Relaxed point defects in Mg14CdZnO16 (P4/mmm)

Each is one defect in a periodic cell, named by the atoms that it adds and removes. Nearby atoms may have rearranged, and its site needn't be the most stable one. Unless it was free, the lattice is the bulk crystal's, which may come from another functional.

One O vacancy (Cd3Mg42O47Zn3, charge +2), loosely relaxed in r2SCAN:
95
Lattice="0 8.5032 4.259 -8.5032 0 4.259 8.5032 0 8.518" pbc="T T T"
O 0.004 2.206 2.054
Mg -0.001 4.25 2.128
O -2.112 2.109 4.237
O 2.128 2.105 4.239
O 0.002 4.171 4.238
O -6.425 2.078 4.258
Mg -4.215 2.14 4.254
Mg 0.007 2.124 4.254
Mg -2.141 4.212 4.256
Mg 0.002 6.118 4.26
O -2.08 6.422 4.259
O 0.002 6.274 6.318
O -2.208 8.498 6.314
Cd 0.009 8.493 6.263
O 2.235 0.001 6.384
Mg 4.221 0.003 6.375
O -4.252 2.107 6.371
Mg -2.139 2.138 6.39
Mg 2.14 2.142 6.387
O 4.249 2.111 6.398
Mg -6.342 2.151 6.382
O 0 2.235 6.391
Zn -4.243 4.242 6.391
O -2.109 4.25 6.372
Mg 0.002 4.222 6.401
O 2.111 4.25 6.374
O -6.398 4.251 6.384
Zn 4.251 4.25 6.386
Mg -6.351 6.349 6.396
Mg -2.151 6.339 6.382
Mg 2.164 6.338 6.381
O -4.252 6.397 6.386
O 6.273 0.001 6.456
O 0.008 8.494 8.445
Mg -2.159 0.004 8.523
Mg 2.125 0.006 8.52
O 4.171 0.003 8.537
Mg 6.118 0.003 8.515
Mg -4.247 2.122 8.515
O -2.123 2.122 8.534
O 2.106 2.128 8.537
Mg 4.208 2.15 8.516
O 6.425 2.079 8.519
Mg -0.005 2.158 8.522
Mg -6.355 4.207 8.515
Mg -2.124 4.245 8.517
O 4.254 4.249 8.523
O -4.255 4.252 8.509
O 0 4.252 8.517
Mg 2.123 4.256 8.515
Mg 6.353 4.295 8.518
Mg 0.004 6.344 8.512
O -6.423 6.42 8.514
Mg -4.21 6.351 8.516
O -2.108 6.372 8.498
O 2.122 6.379 8.499
Mg 4.246 6.379 8.517
Mg -6.119 8.499 8.519
O -4.172 8.499 8.497
Mg -2.126 8.494 8.513
Mg 2.158 8.497 8.512
O 4.251 8.502 8.517
O -0.008 0.007 8.588
Mg 4.251 -0.001 10.646
O 4.25 2.104 10.646
Mg 6.35 2.153 10.637
Mg -0.004 4.279 10.633
Zn 4.241 4.258 10.64
O 6.397 4.251 10.648
O -0.001 6.266 10.643
O -4.25 6.39 10.635
Mg -2.142 6.359 10.647
Mg 2.138 6.363 10.644
O -6.275 8.5 10.577
Cd -0.001 8.502 10.646
O 2.206 0.003 10.721
Mg -2.165 2.163 10.652
O -0.003 2.227 10.714
Mg 2.149 2.161 10.653
O -2.113 4.251 10.659
O 2.107 4.252 10.66
O 4.251 6.394 10.661
Mg 6.341 6.351 10.654
Mg -4.223 8.499 10.66
O -2.236 8.501 10.65
Cd -0.011 0.008 10.771
Mg -0.003 2.384 12.773
O -0.004 4.331 12.796
Mg 2.139 4.289 12.777
O 4.251 4.251 12.774
O -2.129 6.397 12.796
Mg -0.007 6.378 12.779
O 2.111 6.391 12.797
Mg 4.214 6.362 12.778
O -0.004 6.295 14.98

One interstitial O atom (Cd3Mg42O49Zn3, charge -2), loosely relaxed in r2SCAN:
97
Lattice="0 8.5032 4.259 -8.5032 0 4.259 8.5032 0 8.518" pbc="T T T"
Cd 0.033 0.038 2.029
Mg -4.244 0.013 2.141
O -0.237 2.384 2.359
O 4.283 -0.001 4.299
O -2.166 2.123 4.337
O 2.116 2.114 4.267
Mg -4.181 2.167 4.258
Mg -0.035 2.171 4.279
Mg 2.119 4.227 4.257
Mg -2.142 4.251 4.268
O -0.009 4.261 4.327
O -4.169 4.354 4.294
Mg -0.044 6.248 4.287
O -2.236 6.277 4.282
O -7.331 1.184 4.995
Mg -6.384 2.133 6.315
Cd -0.004 0.004 6.398
O 2.247 0.009 6.392
O 6.218 0.012 6.356
O -4.263 2.098 6.415
Mg -2.169 2.143 6.414
Mg 2.142 2.147 6.384
O 4.242 2.12 6.384
O -0.002 2.249 6.414
O -6.401 4.25 6.4
Zn -4.263 4.245 6.366
O -2.122 4.233 6.432
Mg -0.015 4.244 6.415
O 2.114 4.235 6.397
O -0.013 6.22 6.432
Mg -6.371 6.345 6.407
Mg 2.146 6.326 6.42
O -4.271 6.388 6.42
Mg -2.144 6.359 6.377
O -2.275 8.481 6.417
O 2.388 8.256 6.588
Mg 2.169 0.002 8.536
Mg -4.268 2.111 8.511
O -2.123 2.12 8.524
O 2.13 2.128 8.507
Mg 4.272 2.145 8.494
O 6.377 2.141 8.476
Mg 0.003 2.171 8.537
O -4.254 4.227 8.519
Mg -2.129 4.245 8.523
O -0.008 4.246 8.519
Mg 2.135 4.272 8.51
O 4.253 4.257 8.493
Mg 6.352 4.277 8.53
O -6.363 6.337 8.527
Mg -4.232 6.343 8.527
Mg -0.002 6.347 8.497
O -2.126 6.359 8.53
Mg 4.249 6.374 8.527
Mg -6.237 8.416 8.535
O -4.221 8.479 8.538
Mg -2.155 8.494 8.504
O -0.026 8.484 8.503
Mg 2.169 8.476 8.511
O 0.009 0.008 8.563
O 2.119 6.347 8.552
O 4.347 2.106 10.524
O 2.112 4.355 10.542
Mg -2.145 2.134 10.639
Mg 2.21 2.2 10.61
Mg 6.352 2.154 10.642
O 0.003 2.283 10.624
Zn -4.238 4.245 10.646
O -2.099 4.241 10.641
Mg 0.023 4.274 10.631
O 6.332 4.301 10.632
O -4.195 6.321 10.648
Mg 2.149 6.374 10.625
O 4.236 6.411 10.641
Mg 4.244 8.499 10.634
Cd 0.038 0.035 10.75
Zn 4.229 4.24 10.69
Mg 8.475 4.26 10.658
Mg -2.136 6.343 10.652
O -0.016 6.265 10.655
Mg 6.354 6.376 10.686
Mg -4.23 8.474 10.679
O -2.248 8.492 10.675
O 2.547 2.556 12.416
Mg -0.059 2.278 12.735
Mg 2.171 4.34 12.749
O 8.08 8.07 12.695
O -0.013 4.286 12.761
Mg -0.011 6.345 12.801
O -2.125 6.385 12.774
O 2.124 6.401 12.772
Mg 4.253 6.372 12.785
Mg -2.164 8.494 12.812
O 4.23 8.497 12.761
Mg 6.253 8.463 12.781
O 0.007 6.219 14.868
O 2.279 8.488 14.904

One interstitial Mg atom (Cd3Mg43O48Zn3, charge +1, atomic moments summing to 0.7 μB), loosely relaxed in r2SCAN:
97
Lattice="0 8.5032 4.259 -8.5032 0 4.259 8.5032 0 8.518" pbc="T T T"
O -2.255 0.019 2.113
O -0.058 2.224 2.121
Mg -4.143 1.926 4.025
O -2.143 2.107 4.245
Mg -2.14 4.252 4.249
Mg 0.015 6.311 4.23
O 2.089 2.096 4.26
O -6.28 2.221 4.338
Mg -0.051 2.173 4.295
O -0.016 4.24 4.253
Mg -5.04 3.464 5.592
Mg -2.033 6.455 6.344
O -4.288 1.946 6.396
Mg -2.179 2.147 6.399
Mg 2.139 2.133 6.379
O 4.241 2.097 6.384
O -0.011 2.244 6.387
O -6.569 4.22 6.369
Mg 0.042 4.245 6.385
O 2.105 4.24 6.389
Zn 4.241 4.239 6.444
O -1.955 4.274 6.404
O 0.028 6.247 6.378
Mg -6.361 6.326 6.379
Mg 2.135 6.337 6.401
O -4.235 6.528 6.377
Cd -0.032 8.468 6.381
Mg -6.58 1.929 6.512
Zn -3.769 4.723 6.87
Mg -2.186 0.001 8.519
Mg 6.32 0.004 8.48
Mg -4.262 2.12 8.517
O -2.126 2.128 8.525
O 2.119 2.11 8.495
Mg 4.242 2.103 8.481
O 6.371 2.115 8.493
Mg 0.007 2.15 8.503
Mg -6.386 4.237 8.499
O 0.014 4.242 8.528
Mg 2.116 4.24 8.504
O 4.243 4.241 8.51
Mg 0.013 6.323 8.521
O -6.372 6.364 8.509
O -2.133 6.359 8.504
O 2.118 6.368 8.517
Mg 4.249 6.38 8.524
Mg -6.337 8.478 8.505
O -4.253 8.472 8.503
Mg -2.152 8.472 8.529
O -0.012 8.491 8.51
Mg 2.166 8.464 8.549
O 4.239 8.495 8.532
Mg -2.023 4.219 8.624
Mg -4.281 6.458 8.635
O -4.242 4.267 8.696
Mg -2.162 2.129 10.65
Mg 2.142 2.145 10.589
O 4.252 2.073 10.569
Mg 6.37 2.144 10.59
Mg -0.032 4.247 10.614
O 6.385 4.242 10.622
Mg 8.448 4.245 10.64
O 2.076 4.251 10.587
Zn 4.251 4.256 10.577
O -0.011 6.242 10.641
Mg 2.143 6.378 10.608
O 4.242 6.391 10.63
Mg 6.345 6.354 10.637
O -6.279 8.448 10.649
O -2.261 8.484 10.642
Cd -0.012 8.5 10.646
O 2.244 8.49 10.641
Mg 4.244 8.494 10.638
O 6.243 8.5 10.641
O 2.251 0.019 10.652
O 0.02 2.253 10.656
O -2.104 4.245 10.664
O -4.259 6.4 10.68
Mg -2.151 6.355 10.669
Mg -4.265 8.471 10.682
O 4.239 4.229 12.575
Mg 1.911 4.364 12.557
O -0.055 4.253 12.739
Mg 4.25 6.354 12.749
O 4.241 8.482 12.746
O 0.038 0.036 12.772
Mg -0.032 2.172 12.76
Mg -2.139 4.251 12.762
O -2.139 6.38 12.776
Mg -0.05 6.363 12.777
O 2.1 6.371 12.756
O 6.391 6.386 12.772
O -0.011 8.501 12.773
Mg 2.161 8.493 12.759
Mg 4.248 8.497 14.83
O -0.018 6.25 14.896
Cd -0.006 8.496 14.899

One interstitial Cd atom (Cd4Mg42O48Zn3, charge +2), loosely relaxed in r2SCAN:
97
Lattice="0 8.5032 4.259 -8.5032 0 4.259 8.5032 0 8.518" pbc="T T T"
O -2.265 0.012 2.088
Cd 0.017 0.03 2.118
O -0.045 2.243 2.109
Mg -4.264 2.039 4.136
Mg -6.41 0.04 4.222
O -4.287 0 4.234
O -2.166 2.109 4.244
O 2.096 2.105 4.233
Mg -2.129 4.225 4.159
O -0.046 4.242 4.246
Mg 0.016 6.312 4.158
Mg -2.185 0.006 4.254
Mg -0.039 2.161 4.25
Mg 2.046 4.221 4.264
Cd -4.508 4.003 6.106
Mg -1.903 6.604 6.072
O -4.259 6.421 6.325
O -4.255 1.943 6.414
Mg -6.461 2.059 6.394
Mg -2.143 2.068 6.374
Mg 2.125 2.115 6.368
O 4.232 2.095 6.365
O -0.027 2.235 6.373
O -6.573 4.249 6.398
O -2.08 4.236 6.355
Mg -0.001 4.229 6.368
O 2.087 4.234 6.371
Zn 4.214 4.213 6.419
O 0 6.242 6.364
Mg 2.063 6.329 6.447
Zn -3.179 5.336 7.475
Mg 6.305 0.035 8.429
Mg -4.279 2.059 8.536
O -2.124 2.053 8.515
Mg 0.051 2.079 8.49
O 2.116 2.09 8.49
Mg 4.22 2.096 8.486
O 6.352 2.104 8.488
O 0.023 4.213 8.511
Mg 2.112 4.218 8.504
O 4.225 4.225 8.488
Mg 6.357 4.228 8.496
Mg 0.004 6.318 8.529
O -6.443 6.374 8.502
O 2.088 6.355 8.512
Mg 4.223 6.357 8.523
O -0.036 8.483 8.497
Mg 2.147 8.475 8.525
O 4.226 8.474 8.519
O -4.289 4.232 8.578
O -2.1 6.404 8.578
Mg -1.886 3.963 8.766
Mg -4.544 6.604 8.792
Zn 4.234 4.227 10.545
Mg 2.131 2.121 10.603
O 4.23 2.069 10.593
Mg 6.334 2.132 10.6
O -0.016 2.236 10.624
O 2.091 4.22 10.607
O 6.373 4.229 10.589
Mg 8.434 4.237 10.603
O -0.019 6.213 10.631
Mg 2.131 6.336 10.618
Mg 6.336 6.342 10.592
O 4.231 6.375 10.599
O -6.263 8.459 10.623
O -2.273 8.459 10.636
Cd -0.017 8.469 10.623
O 2.233 8.481 10.625
Mg 4.223 8.474 10.611
O 6.221 8.487 10.62
Mg -2.173 2.072 10.678
O -2.124 4.212 10.675
Mg 0.028 4.228 10.672
Mg -2.155 6.337 10.686
O -4.297 6.375 10.698
Mg -4.267 8.479 10.715
O 4.26 4.244 12.553
O -0.028 4.232 12.742
Mg 2.032 4.242 12.667
Mg 4.233 6.37 12.668
O 6.379 6.378 12.683
Mg 2.16 8.469 12.741
O 4.238 8.471 12.735
O 2.116 2.129 12.776
Mg -0.039 2.166 12.752
Mg -0.023 6.32 12.753
O 2.119 6.339 12.753
O -2.146 6.356 12.759
Mg -2.184 8.462 12.771
O -0.001 8.468 12.753
O 8.47 8.493 12.758
Mg 4.231 8.496 14.848
O -0.03 6.239 14.864
Mg 2.08 6.359 14.86
Cd -0.025 8.488 14.878
O 2.236 8.478 14.889

One interstitial Cd atom (Cd4Mg42O48Zn3, charge +1, atomic moments summing to 0.8 μB), loosely relaxed in r2SCAN:
97
Lattice="0 8.5032 4.259 -8.5032 0 4.259 8.5032 0 8.518" pbc="T T T"
O -2.258 0.025 2.081
Cd 0.011 0.024 2.115
O -0.051 2.239 2.105
Mg -4.263 2.042 4.144
Mg -6.408 0.038 4.221
O -4.295 0.005 4.239
O -2.162 2.098 4.233
O 2.09 2.096 4.237
Mg -2.126 4.224 4.188
O -0.027 4.238 4.236
Mg 0.016 6.307 4.163
Mg -0.039 2.16 4.251
Mg 2.07 4.223 4.256
Cd -4.524 3.99 6.089
Mg -1.925 6.592 6.094
O -1.982 4.219 6.342
O -4.262 6.517 6.303
O -4.263 1.907 6.407
Mg -6.459 2.062 6.394
Mg -2.148 2.093 6.372
Mg 2.13 2.115 6.369
O 4.233 2.075 6.382
O -0.007 2.223 6.373
O -6.613 4.241 6.383
Mg 0.019 4.228 6.368
O 2.075 4.234 6.39
Zn 4.215 4.211 6.438
O 0.006 6.25 6.36
Mg 2.065 6.331 6.443
Zn -3.219 5.284 7.433
Mg 6.302 0.032 8.433
Mg -4.276 2.078 8.533
O -2.113 2.051 8.524
Mg 0.051 2.082 8.486
O 2.118 2.093 8.492
Mg 4.221 2.092 8.486
O 6.352 2.106 8.486
O 0.027 4.207 8.525
Mg 2.105 4.22 8.509
O 4.227 4.228 8.492
Mg 6.365 4.229 8.495
Mg -0.006 6.311 8.521
O -6.441 6.384 8.507
O 2.088 6.354 8.514
Mg 4.221 6.365 8.522
Mg -2.193 8.498 8.508
O -0.037 8.479 8.497
Mg 2.143 8.474 8.524
O 4.225 8.478 8.527
O -2.109 6.394 8.562
O -4.302 4.215 8.693
Mg -1.899 3.98 8.755
Mg -4.519 6.587 8.773
Zn 4.234 4.228 10.539
Mg 4.232 0.011 10.588
Mg 2.128 2.124 10.604
O 4.228 2.069 10.589
Mg 6.335 2.131 10.601
O -0.017 2.237 10.623
O 2.082 4.224 10.607
O 6.378 4.228 10.59
Mg 8.425 4.237 10.607
O -0.021 6.217 10.631
Mg 2.129 6.339 10.616
Mg 6.335 6.341 10.595
O 4.23 6.382 10.599
O -6.27 8.457 10.626
O -2.271 8.46 10.636
Cd -0.02 8.471 10.621
O 2.232 8.478 10.626
Mg 4.225 8.475 10.617
O 6.226 8.485 10.618
Mg -2.175 2.073 10.676
O -2.102 4.209 10.683
Mg 0.023 4.231 10.669
Mg -2.162 6.333 10.673
O -4.302 6.392 10.704
Mg -4.269 8.467 10.713
O 4.254 4.234 12.514
O -0.027 4.232 12.739
Mg 2.035 4.246 12.673
O 2.107 6.345 12.742
Mg 4.234 6.371 12.688
O 6.387 6.383 12.682
Mg 2.161 8.471 12.743
O 4.235 8.485 12.726
O 2.107 2.128 12.768
Mg -0.04 2.164 12.751
Mg -0.027 6.32 12.755
O -2.15 6.356 12.757
Mg -2.187 8.465 12.766
O -0.001 8.468 12.75
O 8.467 8.497 12.754
O -0.03 6.242 14.862
Mg 2.106 6.354 14.861
Cd -0.023 8.487 14.878
O 2.228 8.496 14.885

O in place of one Mg atom (Cd3Mg41O49Zn3, charge -2), loosely relaxed in r2SCAN:
96
Lattice="0 8.5032 4.259 -8.5032 0 4.259 8.5032 0 8.518" pbc="T T T"
O -2.249 0.019 2.126
O 0 2.278 2.137
Mg -4.278 0.025 2.213
O 2.309 0.023 2.343
Mg -2.099 0.042 4.22
O -0.004 0.012 4.222
Mg -0.001 2.167 4.23
Mg 2.134 4.127 4.242
Mg -0.188 6.365 4.247
O -4.081 0.008 4.268
Mg 2.193 0.014 4.295
Mg -4.327 2.065 4.258
O 2.127 2.126 4.29
O -2.101 2.156 4.258
Mg -2.168 4.238 4.254
O 0 4.277 4.255
Mg -4.257 0.015 6.322
Mg -6.345 2.084 6.31
Mg 2.175 6.444 6.324
Cd 0.148 8.5 6.266
O -2.231 0.019 6.41
Cd 0.006 0.016 6.383
O 2.26 0.01 6.383
Mg 4.269 0.018 6.373
O 6.258 0.014 6.361
O -4.241 2.13 6.382
O 4.254 2.136 6.378
Mg -2.149 2.161 6.377
Mg 2.155 2.17 6.398
O 0.006 2.271 6.379
O -6.389 4.269 6.399
Zn -4.271 4.276 6.395
O -2.112 4.265 6.383
Mg 0.01 4.268 6.379
O 2.117 4.255 6.397
O -0.029 6.249 6.388
O -4.225 6.412 6.386
Mg -2.142 6.395 6.383
Mg -6.339 6.464 6.474
O -4.214 0.013 8.55
Mg -2.143 0.018 8.538
O -0.006 0.009 8.541
Mg 2.187 0.021 8.474
O 4.253 0.022 8.463
Mg 6.237 0.061 8.521
O 8.132 0.16 8.508
Mg -4.227 2.114 8.506
O -2.103 2.14 8.511
Mg 0.014 2.169 8.535
O 2.124 2.164 8.483
Mg 4.226 2.162 8.521
O 6.3 2.214 8.514
O -4.193 4.207 8.515
Mg -2.107 4.248 8.513
O 0.006 4.26 8.512
Mg 2.131 4.27 8.51
O 4.24 4.286 8.511
Mg 6.363 4.272 8.517
Mg 0.015 6.347 8.492
O -2.074 6.374 8.522
O 2.124 6.382 8.528
Mg 4.252 6.4 8.505
Mg -4.103 6.46 8.524
O -6.94 7.184 8.476
O -5.992 6.026 8.557
O 2.299 0.044 10.421
Mg 6.363 2.145 10.633
O -0.002 2.279 10.634
Zn -4.254 4.278 10.625
O -2.107 4.271 10.639
O 2.118 4.27 10.628
O 6.374 4.267 10.649
O 0.009 6.264 10.645
Mg 2.153 6.348 10.642
O 4.247 6.398 10.638
Mg 6.343 6.387 10.629
Cd 0.14 0 10.748
Mg -2.129 2.147 10.659
Mg 2.151 2.105 10.705
O 4.252 2.14 10.653
Mg 0.01 4.264 10.652
Zn 4.242 4.254 10.66
O -4.204 6.404 10.663
Mg -2.123 6.375 10.661
Mg 0.018 2.164 12.771
O 2.11 2.284 12.774
O -0.022 4.276 12.771
Mg 2.129 4.287 12.794
O 4.251 4.273 12.783
O -2.125 6.39 12.771
Mg 0.002 6.352 12.798
O 2.12 6.381 12.756
Mg 4.23 6.393 12.787
O 6.312 6.363 12.769
Mg 0.009 4.268 14.897
O -0.048 6.249 14.888

O in place of one Mg atom (Cd3Mg41O49Zn3, charge -4), loosely relaxed in r2SCAN:
96
Lattice="0 8.5032 4.259 -8.5032 0 4.259 8.5032 0 8.518" pbc="T T T"
O 0.032 2.213 2.117
Mg -2.167 2.167 2.184
Mg 0.053 6.325 4.216
O -6.37 1.932 4.264
Mg -4.284 1.95 4.265
O -1.924 1.928 4.251
Mg 0.073 2.104 4.287
O 2.138 2.094 4.264
O -3.715 3.749 4.277
Mg -1.927 4.199 4.254
O 0.053 4.232 4.282
O -2.064 6.373 4.256
Zn -4.579 4.312 5.875
Mg -6.349 2.152 6.328
Mg -2.174 2.168 6.342
Mg 4.253 0.011 6.372
O 2.295 0.103 6.373
O -4.277 2.019 6.384
O 4.257 2.109 6.397
O 0.033 2.247 6.378
Mg 2.155 2.164 6.371
O -2.015 4.247 6.392
Mg 0.021 4.242 6.401
O 2.104 4.246 6.39
O 0.013 6.243 6.388
Mg -2.117 6.295 6.394
O -4.199 6.399 6.368
Mg 2.157 6.351 6.393
Mg -4.234 8.48 6.393
O -2.228 8.458 6.369
Cd 0.014 8.489 6.383
O -6.428 4.2 6.564
Mg -4.3 6.328 8.446
O 4.285 0.025 8.516
Mg 6.404 0.043 8.493
Mg -2.266 0.053 8.504
Mg 2.251 0.212 8.522
O -0.391 0.39 8.519
O 6.362 2.103 8.53
Mg -4.289 2.19 8.463
O -2.254 2.224 8.498
O 2.138 2.17 8.494
Mg -0.059 2.263 8.509
O 4.253 4.244 8.451
Mg -6.36 4.274 8.526
Mg -2.197 4.258 8.465
O -0.016 4.26 8.507
Mg 2.16 4.268 8.507
O -2.128 6.354 8.503
O 2.137 6.36 8.461
Mg -6.353 8.426 8.465
O -4.229 8.425 8.506
Mg -2.112 8.436 8.546
O 4.233 8.488 8.521
Mg 4.271 2.188 8.563
Mg 6.295 4.198 8.571
O -4.286 4.275 8.572
Mg 0.046 6.303 8.564
Mg 4.207 6.318 8.576
O -6.387 6.38 8.585
O 0.064 8.413 8.572
Mg 2.179 8.451 8.56
O 2.064 4.212 10.468
O 2.295 0.061 10.639
Mg -2.145 2.142 10.628
O 4.252 2.058 10.644
Zn -4.242 4.242 10.637
O -2.138 4.234 10.63
O -0.103 6.191 10.632
Mg -2.193 6.326 10.629
Mg 6.344 6.294 10.647
O -4.258 6.38 10.643
Mg -4.262 8.453 10.65
O -2.268 8.456 10.635
O -0.016 2.248 10.666
Mg 2.141 2.189 10.72
Mg 0.005 4.224 10.694
O 6.461 4.223 10.655
O 4.286 6.413 10.654
O -6.25 8.465 10.665
O 6.239 8.502 10.667
Cd 0.075 8.421 10.785
Zn 3.929 4.306 11.178
Mg 2.115 6.177 11.151
O 1.38 7.096 12.748
Mg 0.071 2.204 12.758
O -0.194 4.21 12.767
O 2.994 5.36 12.772
Mg -0.23 6.18 12.763
O -2.206 6.377 12.783
Mg 4.457 6.514 12.773
Mg 2.099 6.182 14.37
Mg 0.048 4.203 14.838
Cd 0.072 8.423 14.77
O -0.059 6.19 14.914
O -0.011 8.463 16.977

O in place of one Mg atom (Cd3Mg41O49Zn3, charge -1, atomic moments summing to 0.9 μB), loosely relaxed in r2SCAN:
96
Lattice="0 8.5032 4.259 -8.5032 0 4.259 8.5032 0 8.518" pbc="T T T"
Cd 0.138 0.009 2.035
O -2.239 0.01 2.12
O 0.007 2.272 2.132
Mg -4.273 0.015 2.231
Mg -2.107 0.034 4.233
O -0.005 0.007 4.229
Mg 0 2.173 4.235
Mg 2.137 4.148 4.24
O 0.011 4.286 4.248
Mg -0.144 6.373 4.233
O -4.091 -0.001 4.271
Mg 2.192 0.024 4.298
Mg -4.324 2.063 4.265
O 2.129 2.135 4.278
O -2.101 2.155 4.259
Mg -2.158 4.243 4.256
Mg -4.263 0.007 6.324
Mg -6.342 2.08 6.314
O -2.234 0.018 6.412
Cd -0.002 0.021 6.382
O 2.255 0.014 6.38
Mg 4.267 0.021 6.372
O 6.265 0.015 6.365
O -4.248 2.134 6.388
O 4.256 2.133 6.385
Mg -2.15 2.163 6.377
Mg 2.157 2.176 6.393
O 0.01 2.276 6.38
O -6.392 4.305 6.411
Zn -4.264 4.271 6.393
O -2.109 4.275 6.384
Mg 0.017 4.276 6.373
O 2.131 4.257 6.408
O 0.018 6.267 6.357
O -4.268 6.413 6.406
Mg -2.143 6.392 6.384
Mg 2.197 6.411 6.48
O 2.296 8.494 6.586
O -6.818 7.243 8.189
Mg 2.177 0.031 8.442
Mg -2.16 0.02 8.527
O -0.009 0.012 8.541
O 4.238 0.017 8.481
Mg 6.237 0.041 8.522
O 8.172 0.11 8.5
Mg -4.232 2.124 8.508
O -2.11 2.146 8.511
Mg 0.007 2.185 8.524
O 2.122 2.155 8.491
Mg 4.233 2.156 8.529
O 6.327 2.179 8.518
O -4.218 4.24 8.521
Mg -2.113 4.255 8.513
O 0.008 4.266 8.511
Mg 2.135 4.254 8.531
O 4.248 4.273 8.527
Mg 6.367 4.259 8.522
Mg 0.009 6.347 8.508
Mg -4.131 6.446 8.541
O -2.078 6.372 8.516
O 2.132 6.373 8.548
Mg 4.275 6.396 8.526
O -4.222 0.017 8.55
O -6.101 6.111 8.733
O 2.279 0.055 10.413
Mg 6.361 2.142 10.644
O 0.001 2.269 10.635
Zn -4.24 4.268 10.644
O -2.105 4.265 10.643
O 2.118 4.268 10.635
Mg 2.152 6.348 10.638
O 4.251 6.402 10.644
Mg 6.344 6.376 10.629
Cd 0.094 0.008 10.71
Mg 2.149 2.132 10.708
O 4.247 2.125 10.658
Mg -2.135 2.154 10.656
Zn 4.25 4.25 10.667
Mg 0.006 4.261 10.651
O 6.376 4.261 10.652
O 0.003 6.264 10.65
O -4.199 6.392 10.687
Mg -2.13 6.371 10.663
O 2.117 6.384 12.745
Mg 0.025 2.173 12.772
O 2.108 2.277 12.779
O -0.02 4.272 12.77
Mg 2.128 4.275 12.779
O 4.251 4.279 12.787
Mg -0.02 6.34 12.776
O -2.123 6.386 12.776
Mg 4.245 6.389 12.772
O 6.328 6.371 12.773
Mg 2.144 6.416 14.826
Mg 0.001 4.264 14.896
O -0.055 6.255 14.865

O in place of one Mg atom (Cd3Mg41O49Zn3, charge -3, atomic moments summing to 0.9 μB), loosely relaxed in r2SCAN:
96
Lattice="0 8.5032 4.259 -8.5032 0 4.259 8.5032 0 8.518" pbc="T T T"
O 0.009 2.217 2.129
Mg -2.001 4.181 4.25
Mg 0.035 6.312 4.221
O -6.371 1.955 4.27
O -2.042 2.035 4.255
Mg -4.279 2.109 4.262
Mg 0.038 2.115 4.275
O 2.129 2.093 4.272
O -3.91 4.08 4.272
O 0.019 4.22 4.284
Mg 2.128 4.259 4.28
O -2.064 6.369 4.264
Zn -4.383 4.234 6.224
Mg -6.352 2.173 6.321
O 2.295 0.071 6.365
O -4.253 2.08 6.383
Mg -2.143 2.138 6.38
Mg 2.149 2.143 6.368
O 4.257 2.108 6.394
O 0.012 2.244 6.373
O -2.079 4.24 6.401
Mg -0.003 4.236 6.393
O 2.11 4.243 6.382
O 0.005 6.232 6.39
Mg -2.122 6.319 6.399
O -4.212 6.373 6.383
Mg 2.152 6.356 6.389
Mg -4.237 8.476 6.392
O -2.236 8.478 6.384
Cd 0.022 8.484 6.378
O -6.396 4.193 6.582
Mg -2.234 0.035 8.513
Mg 2.269 0.194 8.532
O -0.316 0.321 8.518
O 6.354 2.084 8.518
Mg -4.281 2.155 8.497
O -2.226 2.194 8.507
Mg -0.043 2.234 8.52
O 2.143 2.157 8.478
Mg 4.271 2.16 8.533
O -0.022 4.249 8.494
O 4.257 4.242 8.484
Mg 6.308 4.193 8.54
O -4.27 4.263 8.529
Mg -2.169 4.25 8.498
Mg 2.142 4.257 8.488
Mg -4.287 6.348 8.472
O -2.131 6.361 8.511
O 2.129 6.368 8.475
Mg -6.328 8.455 8.473
O -4.226 8.463 8.512
Mg -2.142 8.473 8.537
Mg 2.178 8.468 8.546
O 4.245 8.492 8.515
Mg 0.025 6.304 8.551
Mg 4.219 6.342 8.553
O -6.386 6.383 8.561
O 0.021 8.452 8.557
O 2.107 4.205 10.448
O 2.299 0.069 10.645
Mg -2.137 2.128 10.633
O 4.267 2.097 10.645
Zn -4.243 4.238 10.633
O -2.148 4.234 10.63
O 6.398 4.218 10.644
O -0.078 6.186 10.627
Mg -2.176 6.335 10.631
Mg 6.356 6.31 10.648
O -4.257 6.377 10.639
Mg -4.257 8.484 10.635
O -2.262 8.48 10.633
Mg 6.361 2.142 10.658
O -0.011 2.243 10.659
Mg 2.144 2.201 10.735
Mg 0.036 4.217 10.697
O 4.282 6.373 10.653
O -6.242 8.475 10.665
Mg 4.256 8.48 10.651
O 6.245 8.486 10.657
Zn 4.123 4.238 10.832
Cd 0.074 8.417 10.752
Mg 2.136 6.19 10.983
Mg 0.068 2.195 12.757
O -0.203 4.199 12.769
O 2.717 5.45 12.774
Mg -0.183 6.168 12.767
Mg 4.427 6.296 12.786
O -2.185 6.373 12.775
O 1.468 7.037 12.757
O 4.287 8.483 12.779
Mg 6.376 8.502 12.753
Mg 2.129 6.186 14.554
Mg 0.057 4.2 14.837
Cd 0.08 8.424 14.805
O -0.053 6.18 14.912
O -0.014 8.464 16.99
